Relaxed structures: I-42m Ag2ZnSnS4(001) on Pnma CaZrO3(100)

3 cells of Ag2ZnSnS4(001) on 2 of CaZrO3(100), with [010] along [001]; the film is strained by +2.2% and −2.2% in the plane and +0.0% along its normal. The learned potential PET-MAD placed the film on the substrate, for up to three pairs of terminations. DFT then relaxed up to 6 Å on each side of the interface, with the rest of the substrate held and the rest of the film rigid, and the same atoms of each slab alone.

The interface (24 Ag, 28 Ca, 84 O, 48 S, 12 Sn, 12 Zn and 28 Zr atoms), relaxed in r2SCAN+rVV10:
236
Lattice="5.572 0 0 0 15.9971 0 0 0 57.6" pbc="T T F"
O 3.696 0.136 7.244
O 3.696 3.867 7.238
O 3.696 8.135 7.244
O 3.696 11.866 7.238
O 0.54 2.001 7.734
O 0.54 9.999 7.734
Ca 2.909 6.001 7.918
Ca 2.909 13.999 7.918
Zr 5.404 0.099 8.156
Ca 2.717 2.005 8.195
Zr 5.404 3.903 8.153
O 5.246 6 8.198
Zr 5.404 8.098 8.156
Ca 2.717 10.004 8.195
Zr 5.404 11.901 8.153
O 5.246 13.998 8.198
O 1.7 4.42 9.221
O 1.697 7.573 9.225
O 1.7 12.419 9.221
O 1.697 15.572 9.225
O 4.57 0.414 9.92
O 4.569 3.583 9.916
O 4.57 8.413 9.92
O 4.569 11.582 9.916
Ca 0.105 6 10.643
Ca 0.105 13.998 10.643
O 2.192 2 10.684
O 2.192 9.998 10.684
Zr 2.747 0.003 10.938
Zr 2.748 3.997 10.938
Zr 2.747 8.002 10.938
Zr 2.748 11.995 10.938
O 3.389 5.998 11.133
O 3.389 13.997 11.133
Ca 5.497 2.001 11.329
Ca 5.497 9.999 11.329
O 1.116 4.466 12.128
O 1.117 7.531 12.13
O 1.116 12.465 12.128
O 1.117 15.529 12.13
O 3.882 0.454 12.694
O 3.882 3.545 12.694
O 3.882 8.453 12.694
O 3.882 11.544 12.694
Ca 2.711 5.999 13.543
Ca 2.711 13.998 13.543
O 0.597 2 13.606
O 0.597 9.998 13.606
Zr 0 0 13.845
Zr 0 3.999 13.845
Zr 0 7.999 13.845
Zr 0 11.998 13.845
Ca 2.861 2 14.147
O 4.975 5.999 14.084
Ca 2.861 9.998 14.147
O 4.975 13.998 14.084
O 1.69 4.454 14.996
O 1.69 7.544 14.996
O 1.69 12.452 14.996
O 1.69 15.543 14.996
O 4.475 0.454 15.577
O 4.475 3.545 15.577
O 4.475 8.453 15.577
O 4.475 11.544 15.577
Ca 0.075 5.999 16.426
Ca 0.075 13.998 16.426
O 2.189 2 16.489
O 2.189 9.998 16.489
Zr 2.786 0 16.728
Zr 2.786 3.999 16.728
Zr 2.786 7.999 16.728
Zr 2.786 11.998 16.728
Ca 5.497 2 17.03
O 3.383 5.999 16.967
Ca 5.497 9.998 17.03
O 3.383 13.998 16.967
O 1.096 4.454 17.879
O 1.096 7.544 17.879
O 1.096 12.452 17.879
O 1.096 15.543 17.879
O 3.882 0.454 18.46
O 3.882 3.545 18.46
O 3.882 8.453 18.46
O 3.882 11.544 18.46
Ca 2.711 5.999 19.309
Ca 2.711 13.998 19.309
O 0.597 2 19.372
O 0.597 9.998 19.372
Zr 0 0 19.611
Zr 0 3.999 19.611
Zr 0 7.999 19.611
Zr 0 11.998 19.611
O 4.975 5.999 19.849
O 4.975 13.998 19.849
Ca 2.861 2 19.913
Ca 2.861 9.998 19.913
O 1.69 4.454 20.761
O 1.69 7.544 20.761
O 1.69 12.452 20.761
O 1.69 15.543 20.761
O 4.466 0.467 21.341
O 4.44 8.464 21.319
O 4.449 11.522 21.323
O 4.467 3.543 21.351
Ca 0.07 5.952 22.132
Ca 0.068 14.044 22.133
O 2.174 2.002 22.312
O 2.176 9.998 22.294
Zr 2.816 0.014 22.519
Zr 2.825 3.987 22.538
Zr 2.814 7.995 22.509
Zr 2.807 11.993 22.488
O 3.366 13.998 22.727
O 3.367 5.997 22.787
Ca 5.474 9.986 22.774
Ca 5.463 1.988 22.87
O 0.968 7.593 23.486
O 0.985 12.431 23.509
O 1.02 4.389 23.587
O 1.021 15.597 23.587
O 3.889 0.423 24.231
O 3.913 3.55 24.246
O 3.871 8.461 24.227
O 3.821 11.582 24.246
Ca 2.835 13.992 25.114
Zr 0.133 7.926 25.236
O 0.375 10.012 25.175
Zr 0.106 12.09 25.244
Ca 2.878 5.978 25.261
O 0.352 1.981 25.361
Zr 0.176 4.075 25.359
Zr 0.165 15.884 25.377
Ca 2.667 10.045 25.614
O 4.989 13.983 25.637
Ca 2.74 1.929 25.655
O 5.073 6.009 25.665
O 1.897 7.869 26.111
O 1.94 4.134 26.216
O 1.811 12.205 26.186
O 1.892 15.748 26.228
Ag 1.469 13.553 28.099
Ag 1.417 8.179 28.33
Ag 1.623 3.125 28.361
S 3.129 1.387 28.813
S 5.405 4.533 28.91
S 5.443 9.824 28.897
S 5.501 15.158 28.888
S 3.108 6.661 28.991
S 3.132 12.051 28.976
Zn 1.518 0.256 30.21
Sn 4.299 2.912 30.34
Zn 1.488 5.588 30.318
Zn 1.505 10.966 30.28
Sn 4.274 8.263 30.384
Sn 4.306 13.63 30.362
S 0.188 1.555 31.698
S 2.848 4.266 31.737
S 2.827 9.643 31.74
S 0.175 12.244 31.737
S 2.836 15 31.711
S 0.164 6.896 31.755
Ag 4.295 0.266 33.39
Ag 1.515 2.93 33.355
Ag 4.295 5.598 33.39
Ag 1.515 8.263 33.355
Ag 4.295 10.931 33.39
Ag 1.515 13.595 33.355
S 2.926 1.636 35.012
S 0.085 4.211 35.01
S 2.926 6.968 35.012
S 0.085 9.544 35.01
S 2.926 12.301 35.012
S 0.085 14.876 35.01
Sn 1.503 0.26 36.409
Zn 4.289 2.928 36.408
Sn 1.503 5.593 36.409
Zn 4.289 8.26 36.408
Sn 1.503 10.925 36.409
Zn 4.289 13.593 36.408
S 0.091 1.647 37.808
S 2.931 4.221 37.81
S 0.091 6.98 37.808
S 2.931 9.553 37.81
S 0.091 12.312 37.808
S 2.931 14.885 37.81
Ag 4.301 0.264 39.429
Ag 4.301 5.597 39.429
Ag 4.301 10.929 39.429
Ag 1.509 2.932 39.464
Ag 1.509 8.264 39.464
Ag 1.509 13.597 39.464
S 2.871 1.545 41.085
S 0.14 4.302 41.087
S 2.871 6.878 41.085
S 0.14 9.634 41.087
S 2.871 12.21 41.085
S 0.14 14.967 41.087
Zn 1.503 0.262 42.483
Sn 4.288 2.926 42.484
Zn 1.503 5.594 42.483
Sn 4.288 8.259 42.484
Zn 1.503 10.927 42.483
Sn 4.288 13.591 42.484
S 0.145 1.554 43.884
S 2.877 4.313 43.882
S 0.145 6.887 43.884
S 2.877 9.646 43.882
S 0.145 12.219 43.884
S 2.877 14.978 43.882
Ag 4.295 0.266 45.539
Ag 1.515 2.93 45.504
Ag 4.295 5.598 45.539
Ag 1.515 8.263 45.504
Ag 4.295 10.931 45.539
Ag 1.515 13.595 45.504
S 2.958 1.634 47.161
S 0.075 4.239 47.16
S 2.958 6.967 47.161
S 0.075 9.572 47.16
S 2.958 12.299 47.161
S 0.075 14.904 47.16
Sn 1.516 0.271 48.559
Zn 4.302 2.939 48.597
Sn 1.516 5.603 48.559
Zn 4.302 8.271 48.597
Sn 1.516 10.936 48.559
Zn 4.302 13.604 48.597
S 0.348 1.873 49.999
S 2.696 4.009 49.999
S 0.348 7.205 49.999
S 2.696 9.341 49.999
S 0.348 12.538 49.999
S 2.696 14.673 49.999
Ag 4.305 0.278 50.388
Ag 4.305 5.611 50.388
Ag 4.305 10.943 50.388

The strained slab of I-42m Ag2ZnSnS4(001) alone (24 Ag, 48 S, 12 Sn and 12 Zn atoms), relaxed in r2SCAN+rVV10:
96
Lattice="5.572 0 0 0 15.9971 0 0 0 35.84" pbc="T T F"
Ag 1.514 2.918 6.939
Ag 1.515 8.251 6.938
Ag 1.514 13.582 6.938
S 3.129 1.325 7.368
S 5.472 4.512 7.369
S 3.129 6.657 7.368
S 5.473 9.844 7.368
S 3.129 11.989 7.368
S 5.473 15.176 7.368
Zn 1.515 0.251 8.761
Sn 4.302 2.917 8.809
Zn 1.515 5.584 8.762
Sn 4.302 8.25 8.809
Zn 1.515 10.916 8.761
Sn 4.302 13.582 8.809
S 0.172 1.555 10.204
S 2.858 4.28 10.203
S 0.172 6.887 10.204
S 2.858 9.612 10.203
S 0.172 12.219 10.204
S 2.859 14.944 10.202
Ag 1.523 2.914 11.827
Ag 1.523 8.247 11.827
Ag 1.523 13.579 11.827
Ag 4.303 0.25 11.862
Ag 4.303 5.582 11.862
Ag 4.303 10.915 11.862
S 2.934 1.62 13.484
S 0.093 4.195 13.482
S 2.934 6.952 13.484
S 0.093 9.528 13.482
S 2.934 12.284 13.484
S 0.093 14.86 13.482
Sn 1.51 0.244 14.881
Zn 4.297 2.912 14.88
Sn 1.51 5.576 14.881
Zn 4.297 8.244 14.88
Sn 1.51 10.909 14.881
Zn 4.297 13.577 14.88
S 0.099 1.631 16.28
S 2.939 4.204 16.282
S 0.099 6.963 16.28
S 2.939 9.537 16.282
S 0.099 12.296 16.28
S 2.939 14.869 16.282
Ag 4.309 0.248 17.901
Ag 1.517 2.916 17.936
Ag 4.309 5.58 17.901
Ag 1.517 8.248 17.936
Ag 4.309 10.913 17.901
Ag 1.517 13.581 17.936
S 2.879 1.529 19.557
S 0.148 4.286 19.559
S 2.879 6.861 19.557
S 0.148 9.618 19.559
S 2.879 12.194 19.557
S 0.148 14.951 19.559
Zn 1.511 0.246 20.955
Sn 4.296 2.91 20.956
Zn 1.511 5.578 20.955
Sn 4.296 8.243 20.956
Zn 1.511 10.91 20.955
Sn 4.296 13.575 20.956
S 0.153 1.538 22.356
S 2.885 4.297 22.354
S 0.153 6.871 22.356
S 2.885 9.63 22.354
S 0.153 12.203 22.356
S 2.885 14.962 22.354
Ag 4.303 0.25 24.011
Ag 1.523 2.914 23.976
Ag 4.303 5.582 24.011
Ag 1.523 8.247 23.976
Ag 4.303 10.915 24.011
Ag 1.523 13.579 23.976
S 2.966 1.618 25.633
S 0.083 4.223 25.632
S 2.966 6.951 25.633
S 0.083 9.556 25.632
S 2.966 12.283 25.633
S 0.083 14.888 25.632
Sn 1.524 0.255 27.031
Sn 1.524 5.587 27.031
Sn 1.524 10.919 27.031
Zn 4.31 2.923 27.069
Zn 4.31 8.255 27.069
Zn 4.31 13.588 27.069
S 0.356 1.857 28.471
S 2.704 3.993 28.472
S 0.356 7.189 28.471
S 2.704 9.325 28.472
S 0.356 12.522 28.471
S 2.704 14.657 28.472
Ag 4.312 0.262 28.86
Ag 4.312 5.595 28.86
Ag 4.312 10.927 28.86
